Relaxed structures: InAs0.3125P0.6875/InAs on InP(001)

Each layer is strained to the substrate's lattice, and an alloy is one quasirandom cell.

A superlattice of the two layers (As33In48P15), relaxed in r2SCAN:
96
Lattice="8.3226 0 0 0 8.3226 0 0 0 36.9853" pbc="T T T"
In 4.199 0 0.713
In 8.283 0.011 0.731
In 8.322 4.148 0.781
In 4.163 4.159 0.763
As 2.088 0.01 2.246
P 6.233 0.012 2.23
P 2.089 4.147 2.251
P 6.234 4.149 2.251
In 6.201 2.071 3.736
In 2.083 6.199 3.747
In 6.239 6.251 3.693
In 2.125 2.119 3.79
P 4.181 2.075 5.289
As 8.307 2.074 5.283
As 4.179 6.248 5.288
As 8.305 6.249 5.284
In 4.164 0.04 6.829
In 4.211 4.121 6.795
In 8.273 4.16 6.833
In -0.001 0.002 6.867
P 2.091 0.007 8.326
P 6.233 0.006 8.327
As 2.09 4.157 8.323
P 6.232 4.156 8.33
In 2.08 2.041 9.849
In 6.241 2.084 9.802
In 6.235 6.239 9.794
In 2.086 6.283 9.841
P 4.177 2.082 11.292
P 8.306 2.081 11.291
P 4.177 6.241 11.292
P 8.306 6.241 11.292
In 4.21 0 12.748
In 8.272 0.006 12.757
In 4.163 4.161 12.767
In 8.321 4.155 12.776
P 2.086 4.15 14.247
As 2.085 0.011 14.259
P 6.235 0.011 14.275
P 6.236 4.151 14.251
In 6.24 6.235 15.713
In 2.126 2.125 15.793
In 6.198 2.089 15.757
In 2.081 6.197 15.75
P 4.172 2.092 17.302
As 8.313 2.09 17.296
As 4.172 6.234 17.302
As 8.312 6.233 17.302
In 4.161 0.042 18.819
In 4.172 4.122 18.838
In 0 0.004 18.858
In 8.312 4.158 18.877
As 2.092 0.008 20.415
As 6.231 0.008 20.416
As 2.092 4.154 20.419
As 6.231 4.154 20.439
In 2.082 2.081 22
In 6.241 2.076 22.007
In 2.091 6.243 21.984
In 6.232 6.248 21.991
As 0.002 2.079 23.574
As 4.16 2.079 23.578
As 0.002 6.244 23.555
As 4.16 6.244 23.574
In 4.16 -0.001 25.149
In 0.001 4.166 25.14
In 4.161 4.162 25.147
In 0.001 8.318 25.142
As 2.079 4.162 26.719
As 6.244 4.162 26.718
As 2.079 8.322 26.719
As 6.244 8.322 26.718
In 2.08 2.08 28.291
In 6.243 2.08 28.292
In 2.08 6.243 28.292
In 6.242 6.242 28.294
As 0.001 2.078 29.866
As 4.16 2.078 29.867
As 0.001 6.244 29.866
As 4.16 6.244 29.866
In 0 -0.001 31.444
In 0.004 4.162 31.434
In 4.157 4.162 31.437
In 4.162 8.321 31.446
As 2.079 4.163 33.015
As 6.244 4.163 32.998
As 2.079 8.32 33.021
As 6.244 8.32 33.021
In 2.08 2.082 34.589
In 6.243 2.092 34.577
In 2.075 6.239 34.597
In 6.248 6.229 34.586
As 4.167 2.094 36.15
As 8.317 2.094 36.154
As 4.167 6.227 36.154
As 8.317 6.227 36.177
